Relaxed point defects in Zn2Ti3O8 (P63mc)

Each is one defect in a periodic cell, named by the atoms that it adds and removes. Nearby atoms may have rearranged, and its site needn't be the most stable one. Unless it was free, the lattice is the bulk crystal's, which may come from another functional.

Ti in place of one O atom (O47Ti19Zn12, charge +5, atomic moments summing to 0.6 μB), loosely relaxed in r2SCAN:
78
Lattice="-8.8744 -5.1236 0 0 -10.2472 0 -5.9162 0 9.3368" pbc="T T T"
Zn -8.878 -12.038 0.02
Zn -5.917 -6.914 0.023
Zn -2.963 -1.775 0.245
O -2.953 -10.095 0.325
O -1.684 -7.854 0.405
O -4.224 -7.848 0.387
O -7.232 -12.981 0.462
O -8.926 -10.159 0.512
O -7.575 -7.842 0.454
O -5.877 -5.039 0.526
O -4.562 -2.799 0.485
O -1.36 -2.79 0.495
O -5.927 -10.329 0.555
O -8.863 -5.202 0.593
O -2.958 -5.209 0.752
Ti -7.367 -9.503 1.526
Ti -5.953 -11.986 1.568
Ti -4.508 -9.502 1.61
Ti -1.398 -9.497 1.638
Ti -8.846 -6.86 1.608
Ti -7.412 -4.396 1.568
Ti -2.955 -6.9 1.769
Ti -4.444 -4.344 1.777
Ti -1.475 -4.332 1.773
O -8.887 -13.782 2.549
O -4.437 -11.161 2.463
O -7.323 -11.138 2.544
O -5.897 -8.655 2.492
O -10.366 -6.039 2.493
O -10.399 -11.181 2.629
O -2.963 -8.65 2.643
O -4.39 -6.069 2.624
O -7.444 -6.039 2.561
O -8.845 -8.612 2.67
O -5.938 -3.475 2.677
O -2.965 -3.548 2.653
Zn -8.818 -12.002 3.521
Zn -5.921 -6.96 3.566
Zn -3.012 -1.758 3.586
Zn -8.856 -8.629 4.644
Zn -3.005 -8.597 4.638
Zn -5.885 -3.451 4.651
O -10.498 -7.7 5.143
O -7.226 -7.689 5.126
O -11.853 -5.358 5.141
O -10.224 -12.761 5.161
O -8.874 -10.516 5.185
O -4.595 -7.646 5.198
O -8.875 -5.297 5.152
O -5.888 -5.342 5.159
O -7.541 -2.499 5.151
O -4.276 -2.515 5.204
O -11.857 -10.271 5.298
O -5.882 -10.272 5.297
Ti -8.879 -3.589 5.947
Ti -10.405 -6.078 6.08
Ti -7.336 -6.071 6.077
Ti -10.456 -11.09 6.183
Ti -7.3 -11.063 6.18
Ti -11.906 -8.611 6.323
Ti -5.813 -8.609 6.329
Ti -4.389 -6.017 6.409
Ti -4.495 -0.917 6.421
O -11.787 -11.945 7.245
O -10.264 -4.369 7.164
O -7.489 -4.362 7.162
O -5.975 -1.699 7.243
O -13.335 -14.592 7.281
O -13.28 -9.457 7.276
O -10.297 -9.43 7.264
O -7.446 -9.419 7.253
O -11.808 -6.875 7.321
O -8.867 -6.904 7.298
O -5.935 -6.877 7.32
Zn -11.755 -13.727 8.296
Ti -8.875 -8.629 8.313
Zn -8.875 -5.156 8.286
Zn -5.998 -3.472 8.299

Ti in place of one Zn atom (O128Ti49Zn31, charge +2), relaxed in r2SCAN:
208
Lattice="0 -10.2472 -9.3368 0 -10.2472 9.3368 -11.8325 0 -9.3368" pbc="T T T"
O -10.393 -11.056 -16.112
Ti -11.829 -6.833 -15.072
Zn -11.829 -13.668 -14.023
Zn -8.864 -8.544 -14.021
O -10.545 -7.575 -13.645
O -10.202 -12.715 -13.534
O -8.876 -10.424 -13.539
O -5.914 -10.247 -13.4
Ti -8.867 -13.71 -12.383
Ti -10.39 -11.095 -12.416
Ti -7.36 -11.08 -12.39
Ti -5.92 -8.581 -12.391
Ti -10.303 -5.942 -12.38
O -10.316 -14.537 -11.453
O -5.919 -11.915 -11.458
O -10.391 -9.386 -11.488
O -7.361 -9.415 -11.457
O -8.902 -6.803 -11.493
O -10.344 -4.306 -11.485
O -8.884 -11.952 -11.356
O -4.481 -9.416 -11.446
Zn -5.914 -13.665 -10.4
Zn -8.867 -8.538 -10.398
Zn -11.83 -17.08 -9.363
Zn -2.968 -11.971 -9.354
Zn -8.87 -11.949 -9.361
Zn -5.919 -6.829 -9.358
O -10.202 -18.02 -8.857
O -5.938 -15.195 -8.851
O -10.504 -12.913 -8.857
O -7.258 -12.913 -8.853
O -4.608 -12.9 -8.867
O -8.88 -10.066 -8.871
O -2.944 -10.07 -8.852
O -10.2 -7.768 -8.877
O -7.55 -7.774 -8.87
O -4.269 -7.765 -8.854
O -5.894 -4.948 -8.852
O -10.511 -2.628 -8.857
O -8.91 -15.391 -8.705
O -5.914 -10.245 -8.732
O 0.001 -10.206 -8.706
O -8.871 -5.115 -8.741
Ti -10.351 -19.675 -7.745
Ti -8.845 -17.064 -7.747
Ti -10.327 -14.496 -7.749
Ti -7.436 -14.544 -7.706
Ti -4.403 -14.537 -7.723
Ti -5.935 -11.919 -7.727
Ti 0 -11.91 -7.711
Ti -10.393 -9.394 -7.733
Ti -7.374 -9.417 -7.732
Ti -4.496 -9.428 -7.694
Ti -1.482 -9.429 -7.749
Ti -8.871 -6.78 -7.728
Ti -2.985 -6.817 -7.743
Ti -10.314 -4.286 -7.729
Ti -7.43 -4.289 -7.722
O -7.457 -16.215 -6.772
O -4.401 -16.202 -6.79
O -8.898 -13.72 -6.774
O -2.963 -13.702 -6.792
O -10.394 -11.071 -6.788
O -7.369 -11.079 -6.793
O -4.486 -11.083 -6.785
O -1.44 -11.057 -6.776
O -5.92 -8.586 -6.787
O -7.431 -5.954 -6.791
O -4.377 -5.968 -6.772
O -10.315 -5.946 -6.796
O -8.87 -3.454 -6.793
O -8.873 -18.787 -6.685
O -10.412 -16.259 -6.734
O -5.931 -13.665 -6.684
O -8.878 -8.535 -6.694
O -2.959 -8.541 -6.685
O 0 -8.473 -6.733
O -5.903 -3.417 -6.685
Zn -5.91 -17.082 -5.726
Zn -8.877 -11.953 -5.726
Zn -2.962 -11.96 -5.728
Zn -11.829 -6.827 -5.73
Zn -5.921 -6.837 -5.728
Zn -8.87 -1.711 -5.728
Zn -5.908 -13.658 -4.68
Zn -8.871 -8.54 -4.686
Zn -2.962 -8.543 -4.685
Zn -5.922 -3.406 -4.68
O -1.288 -7.573 -4.306
O 0 -5.343 -4.308
O -7.242 -17.843 -4.202
O -4.593 -17.843 -4.195
O -0.001 -15.551 -4.199
O -5.923 -15.548 -4.196
O -10.199 -12.72 -4.201
O -7.553 -12.726 -4.195
O -4.276 -12.718 -4.196
O -1.629 -12.716 -4.197
O -8.874 -10.428 -4.193
O -2.958 -10.424 -4.202
O -10.507 -7.595 -4.197
O -7.238 -7.594 -4.195
O -4.59 -7.597 -4.202
O -5.912 -5.299 -4.196
O -7.557 -2.471 -4.196
O -4.279 -2.476 -4.196
O -8.876 -15.368 -4.078
O -2.961 -15.371 -4.063
O -5.92 -10.247 -4.063
O -0.001 -10.246 -4.079
O -8.874 -5.123 -4.062
O -2.959 -5.121 -4.08
Ti -7.421 -16.197 -3.077
Ti -4.397 -16.211 -3.051
Ti -1.514 -16.204 -3.057
Ti -8.863 -13.695 -3.074
Ti -10.393 -11.08 -3.051
Ti -4.476 -11.081 -3.051
Ti -1.447 -11.094 -3.081
Ti -5.912 -8.581 -3.054
Ti -10.323 -5.956 -3.058
Ti -4.417 -5.947 -3.08
Ti -2.969 -3.448 -3.074
Ti -2.966 -13.71 -3.048
Ti -7.363 -11.071 -3.05
Ti 0.001 -8.602 -3.04
Ti -7.44 -5.965 -3.05
Ti -1.536 -5.947 -3.045
Ti -4.473 -0.827 -3.048
O -1.443 -9.385 -2.153
O -2.934 -6.803 -2.155
O -1.492 -4.307 -2.151
O -2.959 -17.034 -2.115
O -7.447 -14.549 -2.116
O -4.401 -14.542 -2.114
O -1.519 -14.539 -2.117
O -5.917 -11.914 -2.121
O -0.002 -11.895 -2.118
O -10.394 -9.419 -2.115
O -7.354 -9.414 -2.111
O -4.474 -9.417 -2.119
O -8.876 -6.786 -2.114
O -0.002 -6.831 -2.057
O -7.433 -4.296 -2.113
O -4.387 -4.3 -2.117
O -5.924 -17.077 -2.019
O -0.001 -17.079 -2.018
O -8.875 -11.964 -2.017
O -2.95 -11.952 -2.019
O -5.909 -6.829 -2.019
O -2.959 -1.717 -2.016
Zn -2.957 -18.784 -1.076
Zn -5.916 -13.665 -1.063
Zn -0.003 -13.657 -1.081
Zn -8.88 -8.537 -1.077
Zn -2.965 -8.536 -1.063
Zn -0.004 -3.402 -1.056
Zn -8.863 -11.964 -0.02
Zn -2.954 -11.949 -0.024
Zn -5.907 -6.827 -0.021
Zn 0.001 -6.816 -0.029
O -1.629 -18.02 0.481
O 0 -15.199 0.482
O -7.225 -12.899 0.469
O -4.572 -12.911 0.484
O -1.325 -12.914 0.48
O -8.889 -10.066 0.484
O -2.952 -10.066 0.465
O -7.561 -7.762 0.482
O -4.279 -7.774 0.466
O -1.632 -7.767 0.46
O -0.001 -4.929 0.46
O -1.32 -2.63 0.48
O -2.923 -15.392 0.632
O 0 -10.25 0.597
O -5.919 -10.244 0.604
O -2.962 -5.115 0.597
Ti -4.396 -14.543 1.628
Ti -1.505 -14.499 1.59
Ti -5.898 -11.918 1.608
Ti 0 -11.884 1.642
Ti -7.336 -9.427 1.641
Ti -4.458 -9.416 1.607
Ti -1.439 -9.393 1.601
Ti -2.96 -6.78 1.61
Ti -1.517 -4.287 1.613
O -4.464 -11.078 2.544
O -1.438 -11.071 2.547
O -5.913 -8.585 2.549
O 0 -8.574 2.542
O -1.516 -5.947 2.542
O -1.422 -16.258 2.603
O -2.935 -13.719 2.562
O -7.348 -11.081 2.551
O -2.954 -8.535 2.643
O 0 -3.402 2.648
O 0 -13.659 2.651
Zn -2.952 -11.952 3.611
Zn 0 -13.65 4.653
Zn -2.955 -8.54 4.651
O -1.633 -12.719 5.136
O -2.96 -10.428 5.144
O -1.324 -7.594 5.139
O -0.002 -10.246 5.273
Ti -1.444 -11.078 6.287
Ti 0 -8.578 6.278
O -0.002 -11.913 7.22
O -1.441 -9.417 7.222

Zn in place of one Ti atom (O128Ti47Zn33, charge -2), loosely relaxed in r2SCAN:
208
Lattice="0 -10.2472 -9.3368 0 -10.2472 9.3368 -11.8325 0 -9.3368" pbc="T T T"
O -10.389 -11.075 -16.114
O -11.827 -8.572 -16.126
Zn -11.827 -13.658 -13.997
Zn -8.856 -8.545 -14.004
O -11.731 -5.3 -13.567
O -10.186 -12.729 -13.534
O -8.865 -10.436 -13.534
O -10.477 -7.615 -13.518
O -11.83 -10.27 -13.39
O -5.926 -10.243 -13.394
Ti -8.877 -13.703 -12.386
Ti -10.393 -11.063 -12.375
Ti -7.355 -11.083 -12.383
Ti -5.901 -8.593 -12.373
Ti -10.37 -5.956 -12.386
O -10.315 -14.541 -11.439
O -5.921 -11.905 -11.435
O -10.369 -9.452 -11.442
O -7.353 -9.418 -11.442
O -4.477 -9.405 -11.442
O -8.832 -6.791 -11.442
O -10.298 -4.286 -11.43
O -8.866 -11.963 -11.342
O -11.692 -6.914 -11.297
Zn -11.827 -13.661 -10.393
Zn -5.899 -13.674 -10.404
Zn -8.886 -8.531 -10.406
Zn -2.954 -11.957 -9.363
Zn -11.828 -17.08 -9.344
Zn -8.869 -11.958 -9.35
Zn -11.827 -6.832 -9.347
Zn -5.915 -6.834 -9.35
O -10.193 -18.023 -8.859
O -11.831 -15.191 -8.855
O -10.505 -12.896 -8.851
O -7.234 -12.901 -8.856
O -7.549 -7.777 -8.854
O -4.282 -7.778 -8.859
O -5.919 -4.944 -8.86
O -10.512 -2.65 -8.855
O -5.916 -15.195 -8.846
O -4.588 -12.896 -8.847
O -8.872 -10.072 -8.85
O -2.955 -10.07 -8.848
O -10.19 -7.779 -8.835
O -8.873 -15.368 -8.724
O -11.829 -10.244 -8.721
O -5.915 -10.248 -8.725
O -0.001 -10.246 -8.723
O -8.876 -5.125 -8.722
Ti -10.389 -19.659 -7.71
Ti -8.875 -17.036 -7.714
Ti -10.32 -14.538 -7.705
Ti -7.43 -14.538 -7.716
Ti -4.401 -14.536 -7.706
Ti -5.913 -11.914 -7.715
Ti -0.002 -11.91 -7.711
Ti -10.384 -9.415 -7.708
Ti -7.358 -9.415 -7.714
Ti -4.469 -9.413 -7.711
Ti -1.443 -9.407 -7.707
Ti -8.872 -6.792 -7.71
Ti -2.959 -6.788 -7.719
Ti -10.318 -4.288 -7.715
Ti -7.429 -4.289 -7.71
O -10.318 -16.208 -6.789
O -7.436 -16.202 -6.778
O -4.398 -16.199 -6.771
O -8.874 -13.709 -6.775
O -2.96 -13.707 -6.769
O -10.391 -11.082 -6.772
O -7.355 -11.08 -6.779
O -4.476 -11.077 -6.774
O -1.435 -11.068 -6.767
O -11.83 -8.586 -6.773
O -5.916 -8.582 -6.783
O -10.309 -5.953 -6.773
O -7.429 -5.955 -6.781
O -4.404 -5.954 -6.796
O -8.871 -3.458 -6.778
O -8.87 -18.787 -6.679
O -5.918 -13.66 -6.673
O -8.87 -8.541 -6.669
O -2.962 -8.535 -6.679
O -11.828 -3.412 -6.67
O -5.914 -3.415 -6.68
Zn -5.915 -17.079 -5.709
Zn -8.873 -11.96 -5.709
Zn -2.953 -11.953 -5.711
Zn -11.829 -6.829 -5.711
Zn -5.91 -6.83 -5.705
Zn -0.024 -6.818 -5.676
Zn -8.871 -1.711 -5.708
Zn -5.92 -13.661 -4.661
Zn -8.886 -8.539 -4.659
Zn -2.955 -8.519 -4.651
Zn -5.888 -3.433 -4.66
O -7.224 -17.843 -4.195
O -4.587 -17.837 -4.191
O -5.898 -15.547 -4.192
O -0.004 -15.546 -4.185
O -10.204 -12.715 -4.18
O -7.553 -12.714 -4.196
O -4.281 -12.722 -4.192
O -1.639 -12.724 -4.193
O -8.877 -10.427 -4.194
O -2.964 -10.427 -4.182
O -1.276 -7.686 -4.228
O -10.517 -7.591 -4.193
O -7.259 -7.61 -4.186
O -4.625 -7.625 -4.212
O -5.979 -5.315 -4.208
O -7.537 -2.48 -4.182
O -4.303 -2.414 -4.206
O -8.854 -15.362 -4.052
O -2.954 -15.366 -4.056
O -5.92 -10.254 -4.061
O -11.829 -10.238 -4.057
O -8.885 -5.117 -4.057
O -3.09 -5.048 -4.126
Ti -4.411 -16.198 -3.05
Ti -7.403 -5.948 -3.053
Ti -4.466 -0.862 -3.053
Ti -7.452 -16.215 -3.04
Ti -1.513 -16.2 -3.044
Ti -8.873 -13.719 -3.046
Ti -2.956 -13.699 -3.046
Ti -10.394 -11.083 -3.048
Ti -7.362 -11.075 -3.045
Ti -4.479 -11.076 -3.05
Ti -1.431 -11.07 -3.046
Ti -5.919 -8.566 -3.047
Ti -0.023 -8.537 -3.049
Ti -10.302 -5.961 -3.039
Ti -4.321 -5.961 -3.044
Zn -1.482 -5.98 -3.023
Ti -2.915 -3.529 -3.042
O -2.956 -17.029 -2.111
O -7.427 -14.535 -2.106
O -4.394 -14.537 -2.105
O -1.519 -14.537 -2.104
O -11.83 -11.887 -2.102
O -5.921 -11.915 -2.112
O -0.002 -11.923 -2.109
O -10.393 -9.412 -2.108
O -7.367 -9.427 -2.105
O -4.496 -9.434 -2.101
O -1.438 -9.436 -2.092
O -8.891 -6.792 -2.109
O -3.073 -6.839 -2.075
O -7.444 -4.293 -2.099
O -4.41 -4.288 -2.097
O -1.531 -4.172 -2.072
O -5.902 -17.08 -2.006
O -0.004 -17.077 -2.004
O -8.874 -11.951 -2.006
O -2.964 -11.961 -2.008
O -5.962 -6.852 -2.011
O -2.964 -1.66 -2.01
Zn -2.96 -18.784 -1.062
Zn -5.917 -13.66 -1.061
Zn -8.872 -8.535 -1.061
Zn -2.965 -8.529 -1.067
Zn -0.011 -3.414 -1.069
Zn -8.873 -11.958 -0.012
Zn -2.953 -11.948 -0.013
Zn -5.91 -6.829 -0.027
O -1.633 -18.02 0.48
O -7.24 -12.898 0.482
O -4.593 -12.893 0.475
O -1.321 -12.893 0.478
O -8.874 -10.07 0.482
O -2.959 -10.06 0.479
O -7.546 -7.775 0.483
O -4.291 -7.773 0.505
O -1.63 -7.769 0.497
O 0.001 -4.947 0.501
O -1.327 -2.64 0.507
O -2.957 -15.368 0.603
O -5.914 -10.244 0.612
O -2.957 -5.12 0.623
Ti -4.402 -14.536 1.612
Ti -1.515 -14.534 1.622
Ti -5.915 -11.912 1.625
Ti 0 -11.914 1.629
Ti -7.36 -9.413 1.617
Ti -4.473 -9.408 1.628
Ti -1.442 -9.411 1.621
Ti -2.957 -6.789 1.624
Ti -1.513 -4.286 1.63
O -2.961 -13.701 2.542
O -1.524 -16.197 2.55
O -7.356 -11.08 2.557
O -4.474 -11.08 2.555
O -1.445 -11.078 2.553
O -5.921 -8.589 2.565
O -1.519 -5.952 2.568
O -0.002 -13.659 2.659
O -2.957 -8.539 2.665
Zn -2.961 -11.962 3.633
Zn -0.017 -13.675 4.693
Zn -2.955 -8.527 4.673
O -1.628 -12.677 5.125
O -1.322 -7.588 5.147
O -2.955 -10.402 5.151
Ti -1.459 -11.087 6.289
Ti -0.006 -8.586 6.297
O -1.437 -9.402 7.234
